Relaxed structures from a DFT study of As on Ga's site in GaAs (F-43m)

They can include metastable forms and reference structures, such as a clean host or a free molecule. Learned potentials proposed many of the starting structures, and made any amorphous part.

The perfect supercell (128 As and 128 Ga atoms), relaxed in HSE06:
256
Lattice="-11.3671 11.3671 11.3671 11.3671 -11.3671 11.3671 11.3671 11.3671 -11.3671" pbc="T T T"
Ga 11.367 8.525 -8.525
Ga 8.525 11.367 -8.525
As 7.104 7.104 -7.104
As 12.787 7.104 -7.104
As 9.946 9.946 -7.104
As 7.104 12.788 -7.104
Ga 5.683 5.684 -5.683
Ga 11.367 5.684 -5.683
Ga 8.525 8.525 -5.683
Ga 5.683 11.367 -5.683
As 7.104 4.263 -4.262
As 12.787 4.263 -4.262
As 4.262 7.104 -4.262
As 9.946 7.104 -4.262
As 7.104 9.946 -4.262
As 4.262 12.788 -4.262
Ga 5.683 2.842 -2.842
Ga 11.366 2.842 -2.842
Ga 17.05 2.842 -2.842
Ga 2.841 5.684 -2.842
Ga 8.525 5.684 -2.842
Ga 14.208 5.683 -2.842
Ga 5.683 8.525 -2.842
Ga 11.367 8.525 -2.842
Ga 2.841 11.367 -2.842
Ga 8.525 11.367 -2.842
Ga 5.683 14.209 -2.842
Ga 2.841 17.051 -2.842
As 1.42 1.421 -1.421
As 7.104 1.421 -1.421
As 12.787 1.421 -1.421
As 18.471 1.421 -1.421
As 4.262 4.263 -1.421
As 9.946 4.263 -1.421
As 15.629 4.263 -1.421
As 1.42 7.104 -1.421
As 7.104 7.104 -1.421
As 12.787 7.104 -1.421
As 4.262 9.946 -1.421
As 9.946 9.946 -1.421
As 1.42 12.788 -1.421
As 7.104 12.788 -1.421
As 4.262 15.63 -1.421
As 1.42 18.472 -1.421
Ga -0.001 0 0
Ga 5.683 0 0
Ga 11.366 0 0
Ga 17.05 0 0
Ga 2.841 2.842 0
Ga 8.525 2.842 0
Ga 14.208 2.842 0
Ga -0.001 5.684 0
Ga 5.683 5.684 0
Ga 11.367 5.684 0
Ga 2.841 8.525 0
Ga 8.525 8.525 0
Ga -0.001 11.367 0
Ga 5.683 11.367 0
Ga 2.841 14.209 0
Ga -0.001 17.051 0
As 1.42 -1.421 1.421
As 7.104 -1.421 1.421
As 12.787 -1.421 1.421
As 18.471 -1.421 1.421
As -1.421 1.421 1.421
As 4.262 1.421 1.421
As 9.946 1.421 1.421
As 15.629 1.421 1.421
As 1.42 4.263 1.421
As 7.104 4.263 1.421
As 12.787 4.263 1.421
As -1.421 7.104 1.421
As 4.262 7.104 1.421
As 9.946 7.104 1.421
As 1.42 9.946 1.421
As 7.104 9.946 1.421
As -1.421 12.788 1.421
As 4.262 12.788 1.421
As 1.42 15.63 1.421
As -1.421 18.472 1.421
Ga 5.683 -2.842 2.842
Ga 11.367 -2.842 2.842
Ga 17.05 -2.842 2.842
Ga 2.841 0 2.842
Ga 8.525 0 2.842
Ga 14.208 0 2.842
Ga -0.001 2.842 2.842
Ga 5.683 2.842 2.842
Ga 11.367 2.842 2.842
Ga 17.05 2.842 2.842
Ga -2.842 5.684 2.842
Ga 2.841 5.684 2.842
Ga 8.525 5.684 2.842
Ga 14.208 5.683 2.842
Ga -0.001 8.525 2.842
Ga 5.683 8.525 2.842
Ga 11.367 8.525 2.842
Ga -2.842 11.367 2.842
Ga 2.841 11.367 2.842
Ga 8.525 11.367 2.842
Ga -0.001 14.209 2.842
Ga 5.683 14.209 2.842
Ga -2.842 17.051 2.842
Ga 2.841 17.051 2.842
As 7.104 -4.263 4.263
As 12.787 -4.263 4.263
As 4.262 -1.421 4.263
As 9.946 -1.421 4.263
As 15.629 -1.421 4.263
As 1.42 1.421 4.263
As 7.104 1.421 4.263
As 12.787 1.421 4.263
As -1.421 4.263 4.263
As 4.262 4.263 4.263
As 9.946 4.263 4.263
As 15.629 4.263 4.263
As -4.263 7.104 4.263
As 1.42 7.104 4.263
As 7.104 7.104 4.263
As 12.787 7.104 4.263
As -1.421 9.946 4.263
As 4.262 9.946 4.263
As 9.946 9.946 4.263
As -4.263 12.788 4.263
As 1.42 12.788 4.263
As 7.104 12.788 4.263
As -1.421 15.63 4.263
As 4.262 15.63 4.263
Ga 5.683 -5.684 5.684
Ga 11.367 -5.684 5.684
Ga 2.841 -2.842 5.684
Ga 8.525 -2.842 5.684
Ga 14.208 -2.842 5.684
Ga -0.001 0 5.684
Ga 5.683 0 5.684
Ga 11.367 0 5.684
Ga -2.842 2.842 5.684
Ga 2.841 2.842 5.684
Ga 8.525 2.842 5.684
Ga 14.208 2.842 5.684
Ga -5.684 5.684 5.684
Ga -0.001 5.684 5.684
Ga 5.683 5.684 5.684
Ga 11.366 5.684 5.684
Ga -2.842 8.525 5.684
Ga 2.841 8.525 5.684
Ga 8.525 8.525 5.684
Ga -5.684 11.367 5.684
Ga -0.001 11.367 5.684
Ga 5.683 11.367 5.684
Ga -2.842 14.209 5.684
Ga 2.841 14.209 5.684
As 7.104 -7.104 7.105
As 12.787 -7.104 7.105
As 4.262 -4.263 7.105
As 9.946 -4.263 7.105
As 1.42 -1.421 7.105
As 7.104 -1.421 7.105
As 12.787 -1.421 7.105
As -1.421 1.421 7.105
As 4.262 1.421 7.105
As 9.946 1.421 7.105
As -4.263 4.263 7.105
As 1.42 4.263 7.105
As 7.104 4.263 7.105
As 12.787 4.263 7.105
As -7.105 7.104 7.105
As -1.422 7.104 7.105
As 4.262 7.104 7.105
As 9.946 7.104 7.105
As -4.263 9.946 7.105
As 1.42 9.946 7.105
As 7.104 9.946 7.105
As -7.105 12.788 7.105
As -1.421 12.788 7.105
As 4.262 12.788 7.105
Ga 11.367 -8.525 8.526
Ga 8.525 -5.684 8.526
Ga 5.683 -2.842 8.526
Ga 11.366 -2.842 8.526
Ga 2.841 0 8.526
Ga 8.525 0 8.526
Ga -0.001 2.842 8.526
Ga 5.683 2.842 8.526
Ga 11.366 2.842 8.526
Ga -2.842 5.684 8.526
Ga 2.841 5.684 8.526
Ga 8.525 5.684 8.526
Ga -5.684 8.525 8.526
Ga -0.001 8.525 8.526
Ga 5.683 8.525 8.526
Ga 11.366 8.525 8.526
Ga -8.526 11.367 8.526
Ga -2.842 11.367 8.526
Ga 2.841 11.367 8.526
Ga 8.525 11.367 8.526
As 9.946 -7.104 9.946
As 7.104 -4.263 9.946
As 4.262 -1.421 9.946
As 9.946 -1.421 9.946
As 1.42 1.421 9.946
As 7.104 1.421 9.946
As -1.421 4.263 9.946
As 4.262 4.263 9.946
As 9.946 4.263 9.946
As -4.263 7.104 9.946
As 1.42 7.104 9.946
As 7.104 7.104 9.946
As -7.105 9.946 9.946
As -1.421 9.946 9.946
As 4.262 9.946 9.946
As 9.946 9.946 9.946
Ga 8.525 -8.525 11.367
Ga 5.683 -5.684 11.367
Ga 2.841 -2.842 11.367
Ga 8.525 -2.842 11.367
Ga -0.001 0 11.367
Ga 5.683 0 11.367
Ga -2.842 2.842 11.367
Ga 2.841 2.842 11.367
Ga 8.525 2.842 11.367
Ga -5.684 5.684 11.367
Ga -0.001 5.684 11.367
Ga 5.683 5.684 11.367
Ga -8.526 8.525 11.367
Ga -2.842 8.525 11.367
Ga 2.841 8.525 11.367
Ga 8.525 8.525 11.367
As 7.104 -7.104 12.788
As 4.262 -4.263 12.788
As 1.42 -1.421 12.788
As 7.104 -1.421 12.788
As -1.421 1.421 12.788
As 4.262 1.421 12.788
As -4.263 4.263 12.788
As 1.42 4.263 12.788
As 7.104 4.263 12.788
As -7.105 7.104 12.788
As -1.421 7.104 12.788
As 4.262 7.104 12.788
Ga 5.683 -2.842 14.209
Ga 2.841 0 14.209
Ga -0.001 2.842 14.209
Ga 5.683 2.842 14.209
Ga -2.842 5.684 14.209
Ga 2.841 5.684 14.209
As 4.262 -1.421 15.63
As 1.42 1.421 15.63
As -1.421 4.263 15.63
As 4.262 4.263 15.63
Ga 2.841 -2.842 17.051
Ga -0.001 0 17.051
Ga -2.842 2.842 17.051
Ga 2.841 2.842 17.051
As 1.42 -1.421 18.472
As -1.421 1.421 18.472

A periodic cell (129 As and 127 Ga atoms, charge +2), relaxed in HSE06:
256
Lattice="-11.3671 11.3671 11.3671 11.3671 -11.3671 11.3671 11.3671 11.3671 -11.3671" pbc="T T T"
Ga 11.305 8.498 -8.498
Ga 8.498 11.305 -8.499
As 7.097 7.097 -7.097
As 12.792 7.115 -7.115
As 9.941 9.941 -7.076
As 7.114 12.792 -7.115
Ga 5.675 5.675 -5.675
Ga 11.358 5.686 -5.686
Ga 8.507 8.508 -5.662
Ga 5.686 11.358 -5.686
As 7.101 4.259 -4.259
As 12.786 4.269 -4.269
As 4.258 7.101 -4.259
As 9.944 7.1 -4.256
As 7.1 9.945 -4.256
As 4.268 12.787 -4.269
Ga 17.028 2.859 -2.859
Ga 2.859 17.029 -2.859
Ga 5.689 2.836 -2.836
Ga 11.365 2.845 -2.845
Ga 2.836 5.689 -2.836
Ga 8.521 5.678 -2.835
Ga 14.202 5.689 -2.845
Ga 5.677 8.521 -2.835
Ga 11.363 8.523 -2.834
Ga 2.845 11.365 -2.845
Ga 8.523 11.363 -2.834
Ga 5.689 14.202 -2.845
As 1.43 1.43 -1.431
As 7.114 1.421 -1.422
As 12.784 1.423 -1.423
As 18.443 1.426 -1.426
As 4.252 4.252 -1.425
As 9.947 4.262 -1.42
As 15.622 4.267 -1.422
As 1.421 7.114 -1.422
As 7.098 7.098 -1.42
As 12.787 7.104 -1.419
As 4.262 9.947 -1.42
As 9.943 9.944 -1.417
As 1.423 12.784 -1.423
As 7.104 12.787 -1.419
As 4.266 15.623 -1.422
As 1.425 18.443 -1.426
As 0 0 0
Ga 5.709 0 0
Ga 11.367 0 0
Ga 17.024 0 0
Ga 8.533 2.843 0.004
Ga 14.201 2.843 -0.004
Ga 0 5.71 0
Ga 5.68 5.681 0.009
Ga 11.367 5.683 0
Ga 2.843 8.533 0.004
Ga 8.521 8.521 0.002
Ga 0 11.367 0
Ga 5.683 11.367 0
Ga 2.843 14.201 -0.004
Ga 0 17.024 0
Ga 2.868 2.868 0.062
As 1.43 -1.431 1.431
As 7.114 -1.422 1.421
As 12.784 -1.423 1.423
As 18.443 -1.426 1.426
As -1.431 1.431 1.431
As 4.291 1.426 1.426
As 9.95 1.423 1.423
As 15.62 1.421 1.421
As 1.425 4.291 1.426
As 7.111 4.266 1.422
As 12.786 4.262 1.42
As -1.422 7.114 1.421
As 4.266 7.111 1.422
As 9.946 7.104 1.419
As 1.423 9.95 1.423
As 7.104 9.947 1.419
As -1.424 12.784 1.423
As 4.262 12.786 1.42
As 1.421 15.62 1.421
As -1.426 18.443 1.426
Ga 5.689 -2.836 2.836
Ga 11.365 -2.846 2.845
Ga 8.533 0.004 2.843
Ga 14.201 -0.004 2.844
Ga 11.369 2.845 2.845
Ga 17.044 2.836 2.836
Ga -2.836 5.69 2.836
Ga 8.531 5.689 2.845
Ga 14.212 5.678 2.835
Ga 0.003 8.533 2.844
Ga 5.689 8.531 2.845
Ga 11.371 8.523 2.834
Ga -2.846 11.365 2.845
Ga 2.845 11.369 2.845
Ga 8.523 11.371 2.834
Ga -0.004 14.201 2.844
Ga 5.677 14.212 2.835
Ga 2.835 17.044 2.836
Ga 17.028 -2.859 2.859
Ga 2.868 0.061 2.868
Ga 0.061 2.868 2.868
Ga 5.705 2.859 2.859
Ga 2.859 5.705 2.859
Ga -2.86 17.029 2.859
As 7.101 -4.259 4.259
As 12.786 -4.269 4.269
As 4.252 -1.425 4.252
As 9.947 -1.42 4.262
As 15.622 -1.422 4.267
As 1.425 1.426 4.291
As 7.111 1.422 4.267
As 12.786 1.42 4.263
As -1.425 4.252 4.252
As 4.269 4.27 4.27
As 9.947 4.269 4.269
As 15.633 4.259 4.259
As -4.259 7.101 4.259
As 1.422 7.111 4.267
As 7.108 7.108 4.266
As 12.789 7.1 4.256
As -1.421 9.948 4.262
As 4.268 9.947 4.269
As 9.945 9.945 4.253
As -4.269 12.787 4.269
As 1.42 12.786 4.263
As 7.1 12.789 4.256
As -1.423 15.623 4.267
As 4.259 15.633 4.259
Ga 5.675 -5.675 5.675
Ga 11.357 -5.686 5.686
Ga 2.836 -2.836 5.69
Ga 8.521 -2.836 5.678
Ga 14.202 -2.846 5.689
Ga 0 0 5.71
Ga 5.68 0.009 5.681
Ga 11.367 0 5.683
Ga -2.836 2.836 5.69
Ga 8.531 2.845 5.689
Ga 14.212 2.835 5.678
Ga 2.859 2.859 5.705
Ga -5.676 5.675 5.675
Ga 0.009 5.681 5.681
Ga 5.692 5.692 5.692
Ga 11.376 5.686 5.686
Ga -2.836 8.522 5.678
Ga 2.845 8.531 5.689
Ga 8.531 8.531 5.677
Ga -5.687 11.358 5.686
Ga 0 11.367 5.683
Ga 5.686 11.376 5.686
Ga -2.846 14.202 5.689
Ga 2.835 14.212 5.678
As 7.097 -7.098 7.097
As 12.792 -7.115 7.115
As 4.258 -4.259 7.101
As 9.944 -4.256 7.1
As 1.421 -1.422 7.114
As 7.098 -1.42 7.098
As 12.787 -1.42 7.104
As -1.422 1.421 7.114
As 4.266 1.422 7.111
As 9.946 1.419 7.104
As -4.259 4.259 7.101
As 1.422 4.267 7.111
As 7.108 4.266 7.108
As 12.789 4.256 7.1
As -7.098 7.097 7.097
As -1.42 7.098 7.098
As 4.266 7.108 7.108
As 9.942 7.115 7.115
As -4.256 9.945 7.1
As 1.419 9.947 7.104
As 7.114 9.942 7.115
As -7.115 12.792 7.115
As -1.42 12.787 7.104
As 4.255 12.789 7.1
Ga 11.305 -8.499 8.499
Ga 8.507 -5.662 8.508
Ga 5.677 -2.836 8.522
Ga 11.363 -2.834 8.523
Ga 2.843 0.004 8.533
Ga 8.521 0.002 8.522
Ga 0.003 2.843 8.533
Ga 5.689 2.845 8.532
Ga 11.371 2.834 8.523
Ga -2.836 5.678 8.522
Ga 2.845 5.689 8.532
Ga 8.531 5.677 8.531
Ga -5.662 8.508 8.508
Ga 0.002 8.522 8.522
Ga 5.677 8.531 8.531
Ga 11.428 8.498 8.499
Ga -8.499 11.305 8.499
Ga -2.834 11.363 8.523
Ga 2.834 11.371 8.523
Ga 8.498 11.428 8.499
As 9.941 -7.076 9.941
As 7.1 -4.256 9.945
As 4.262 -1.42 9.948
As 9.943 -1.417 9.944
As 1.423 1.423 9.95
As 7.104 1.419 9.947
As -1.421 4.262 9.948
As 4.268 4.269 9.948
As 9.945 4.253 9.946
As -4.256 7.1 9.945
As 1.419 7.104 9.947
As 7.114 7.115 9.942
As -7.076 9.941 9.941
As -1.418 9.944 9.944
As 4.253 9.946 9.946
As 9.936 9.936 9.937
Ga 8.498 -8.499 11.305
Ga -8.499 8.498 11.305
Ga 5.686 -5.686 11.358
Ga 2.845 -2.846 11.365
Ga 8.523 -2.834 11.363
Ga 0 0 11.367
Ga 5.683 0 11.367
Ga -2.846 2.845 11.365
Ga 2.845 2.845 11.369
Ga 8.523 2.834 11.371
Ga -5.687 5.686 11.358
Ga 0 5.683 11.367
Ga 5.686 5.686 11.376
Ga -2.834 8.523 11.363
Ga 2.834 8.523 11.371
Ga 8.498 8.499 11.429
As 7.114 -7.115 12.792
As 4.268 -4.269 12.787
As 1.423 -1.423 12.784
As 7.104 -1.42 12.787
As -1.424 1.423 12.784
As 4.262 1.42 12.787
As -4.269 4.268 12.787
As 1.42 4.262 12.787
As 7.1 4.256 12.789
As -7.115 7.114 12.792
As -1.42 7.104 12.787
As 4.255 7.1 12.789
Ga 5.689 -2.845 14.202
Ga 2.843 -0.004 14.201
Ga -0.004 2.843 14.201
Ga 5.677 2.835 14.213
Ga -2.846 5.689 14.202
Ga 2.835 5.678 14.213
As 4.266 -1.422 15.623
As 1.421 1.421 15.62
As -1.423 4.266 15.623
As 4.258 4.259 15.633
Ga 2.859 -2.859 17.029
Ga 0 0 17.024
Ga 2.835 2.836 17.044
Ga -2.859 2.859 17.029
As 1.426 -1.426 18.443
As -1.426 1.426 18.443

A periodic cell (129 As and 127 Ga atoms, charge +1, net moment 1 μB), relaxed in HSE06:
256
Lattice="-11.3671 11.3671 11.3671 11.3671 -11.3671 11.3671 11.3671 11.3671 -11.3671" pbc="T T T"
Ga 11.335 8.499 -8.499
Ga 8.499 11.335 -8.499
As 7.101 7.101 -7.101
As 12.791 7.101 -7.101
As 9.943 9.944 -7.089
As 7.1 12.791 -7.1
Ga 5.679 5.679 -5.679
Ga 11.363 5.679 -5.679
Ga 8.516 8.516 -5.672
Ga 5.678 11.363 -5.679
As 7.104 4.261 -4.261
As 12.787 4.262 -4.262
As 4.261 7.104 -4.261
As 9.945 7.102 -4.259
As 7.102 9.946 -4.259
As 4.261 12.787 -4.262
Ga 17.038 2.851 -2.851
Ga 2.85 17.039 -2.851
Ga 5.688 2.84 -2.84
Ga 11.366 2.841 -2.841
Ga 2.839 5.688 -2.84
Ga 8.524 5.681 -2.838
Ga 14.205 5.686 -2.843
Ga 5.681 8.524 -2.838
Ga 11.365 8.524 -2.838
Ga 2.841 11.366 -2.841
Ga 8.524 11.365 -2.838
Ga 5.685 14.205 -2.843
As 1.469 1.47 -1.47
As 7.109 1.421 -1.421
As 12.786 1.421 -1.421
As 18.456 1.423 -1.423
As 4.266 4.266 -1.424
As 9.946 4.262 -1.42
As 15.626 4.265 -1.421
As 1.421 7.109 -1.421
As 7.105 7.105 -1.42
As 12.787 7.104 -1.42
As 4.262 9.947 -1.42
As 9.946 9.946 -1.419
As 1.42 12.787 -1.421
As 7.104 12.787 -1.42
As 4.265 15.626 -1.421
As 1.423 18.456 -1.423
As 0 0 0
Ga 5.698 0 0
Ga 11.367 0 0
Ga 17.035 0 0
Ga 8.529 2.843 0.002
Ga 14.204 2.843 -0.002
Ga 2.867 2.868 0.032
Ga 0 5.698 0
Ga 5.688 5.688 0.004
Ga 11.367 5.683 0
Ga 2.842 8.529 0.002
Ga 8.525 8.526 0.001
Ga 0 11.367 0
Ga 5.683 11.367 0
Ga 2.842 14.205 -0.002
Ga 0 17.036 0
As 7.109 -1.422 1.422
As 12.786 -1.421 1.421
As 18.456 -1.423 1.424
As 4.277 1.423 1.423
As 9.947 1.421 1.421
As 15.624 1.422 1.422
As 1.423 4.278 1.423
As 7.108 4.265 1.421
As 12.787 4.262 1.42
As -1.422 7.109 1.422
As 4.265 7.108 1.421
As 9.946 7.104 1.42
As 1.42 9.947 1.421
As 7.104 9.947 1.42
As -1.421 12.787 1.421
As 4.262 12.787 1.42
As 1.421 15.625 1.422
As -1.424 18.456 1.423
As 1.47 -1.471 1.47
As -1.471 1.47 1.47
Ga 5.688 -2.84 2.84
Ga 11.366 -2.841 2.841
Ga 8.529 0.002 2.843
Ga 14.204 -0.002 2.843
Ga 11.368 2.841 2.841
Ga 17.045 2.84 2.84
Ga -2.84 5.688 2.84
Ga 8.528 5.686 2.843
Ga 14.209 5.681 2.838
Ga 0.002 8.529 2.843
Ga 5.685 8.529 2.843
Ga 11.369 8.524 2.838
Ga -2.842 11.366 2.841
Ga 2.841 11.368 2.841
Ga 8.524 11.369 2.838
Ga -0.002 14.205 2.843
Ga 5.681 14.21 2.838
Ga 2.839 17.046 2.84
Ga 17.038 -2.851 2.851
Ga 2.867 0.032 2.868
Ga 0.031 2.868 2.868
Ga 5.695 2.851 2.851
Ga 2.85 5.695 2.851
Ga -2.851 17.039 2.851
As 7.104 -4.262 4.262
As 12.787 -4.262 4.262
As 4.266 -1.424 4.266
As 9.946 -1.42 4.263
As 15.626 -1.421 4.265
As 1.423 1.423 4.278
As 7.108 1.421 4.265
As 12.787 1.42 4.263
As -1.425 4.266 4.267
As 4.266 4.266 4.266
As 9.946 4.262 4.262
As 15.629 4.261 4.262
As -4.262 7.104 4.262
As 1.421 7.108 4.265
As 7.105 7.106 4.263
As 12.788 7.102 4.259
As -1.421 9.947 4.263
As 4.261 9.947 4.262
As 9.945 9.945 4.258
As -4.262 12.787 4.262
As 1.42 12.787 4.263
As 7.102 12.788 4.259
As -1.422 15.626 4.265
As 4.261 15.63 4.262
Ga 5.679 -5.68 5.68
Ga 11.362 -5.679 5.679
Ga 2.839 -2.84 5.689
Ga 8.524 -2.838 5.681
Ga 14.205 -2.843 5.686
Ga 0 0 5.699
Ga 5.688 0.004 5.688
Ga 11.367 0 5.684
Ga -2.84 2.84 5.689
Ga 8.528 2.843 5.686
Ga 14.209 2.838 5.681
Ga 2.85 2.851 5.695
Ga -5.68 5.679 5.68
Ga 0.004 5.688 5.688
Ga 5.687 5.688 5.688
Ga 11.371 5.679 5.679
Ga -2.839 8.524 5.681
Ga 2.842 8.529 5.686
Ga 8.527 8.527 5.679
Ga -5.679 11.363 5.679
Ga 0 11.367 5.684
Ga 5.679 11.371 5.679
Ga -2.843 14.205 5.686
Ga 2.838 14.21 5.681
As 7.101 -7.101 7.101
As 12.791 -7.101 7.101
As 4.261 -4.262 7.104
As 9.945 -4.259 7.102
As 1.421 -1.422 7.11
As 7.105 -1.421 7.105
As 12.787 -1.42 7.105
As -1.422 1.422 7.11
As 4.265 1.421 7.108
As 9.946 1.42 7.105
As -4.262 4.261 7.104
As 1.421 4.265 7.108
As 7.105 4.263 7.106
As 12.788 4.259 7.102
As -7.102 7.101 7.101
As -1.421 7.105 7.105
As 4.262 7.106 7.106
As 9.942 7.101 7.101
As -4.259 9.946 7.102
As 1.42 9.947 7.105
As 7.1 9.943 7.101
As -7.101 12.791 7.101
As -1.421 12.787 7.105
As 4.259 12.788 7.102
Ga 11.335 -8.499 8.499
Ga 8.516 -5.672 8.516
Ga 5.681 -2.838 8.524
Ga 11.365 -2.838 8.524
Ga 2.842 0.002 8.529
Ga 8.525 0.001 8.526
Ga 0.002 2.843 8.529
Ga 5.685 2.843 8.529
Ga 11.369 2.838 8.524
Ga -2.839 5.681 8.524
Ga 2.842 5.686 8.529
Ga 8.527 5.679 8.527
Ga -5.672 8.516 8.516
Ga 0.001 8.526 8.526
Ga 5.678 8.527 8.527
Ga 11.399 8.499 8.499
Ga -8.499 11.335 8.499
Ga -2.838 11.365 8.524
Ga 2.837 11.369 8.524
Ga 8.499 11.399 8.499
As 9.943 -7.089 9.944
As 7.102 -4.259 9.946
As 4.262 -1.42 9.947
As 9.946 -1.42 9.946
As 1.42 1.421 9.948
As 7.104 1.42 9.947
As -1.421 4.262 9.947
As 4.262 4.262 9.947
As 9.945 4.257 9.946
As -4.259 7.102 9.946
As 1.42 7.105 9.947
As 7.101 7.101 9.943
As -7.089 9.944 9.944
As -1.42 9.946 9.946
As 4.257 9.945 9.946
As 9.897 9.897 9.897
Ga 8.498 -8.499 11.335
Ga -8.499 8.499 11.335
Ga 5.678 -5.679 11.363
Ga 2.841 -2.841 11.366
Ga 8.524 -2.838 11.365
Ga 0 0 11.367
Ga 5.683 0 11.367
Ga -2.842 2.841 11.366
Ga 2.841 2.841 11.368
Ga 8.524 2.838 11.369
Ga -5.679 5.679 11.363
Ga 0 5.683 11.367
Ga 5.679 5.679 11.371
Ga -2.838 8.524 11.365
Ga 2.837 8.524 11.369
Ga 8.499 8.499 11.399
As 7.1 -7.101 12.792
As 4.261 -4.262 12.788
As 1.42 -1.421 12.787
As 7.104 -1.42 12.787
As -1.421 1.421 12.787
As 4.262 1.42 12.787
As -4.262 4.262 12.788
As 1.42 4.262 12.787
As 7.102 4.259 12.788
As -7.101 7.1 12.792
As -1.421 7.105 12.787
As 4.259 7.102 12.788
Ga 5.685 -2.843 14.205
Ga 2.842 -0.002 14.205
Ga -0.002 2.843 14.205
Ga 5.681 2.838 14.21
Ga -2.843 5.686 14.206
Ga 2.838 5.681 14.21
As 4.265 -1.421 15.626
As 1.421 1.421 15.625
As -1.422 4.265 15.626
As 4.261 4.261 15.63
Ga 2.85 -2.851 17.039
Ga 0 0 17.036
Ga 2.839 2.84 17.046
Ga -2.851 2.851 17.039
As 1.423 -1.423 18.456
As -1.424 1.423 18.456
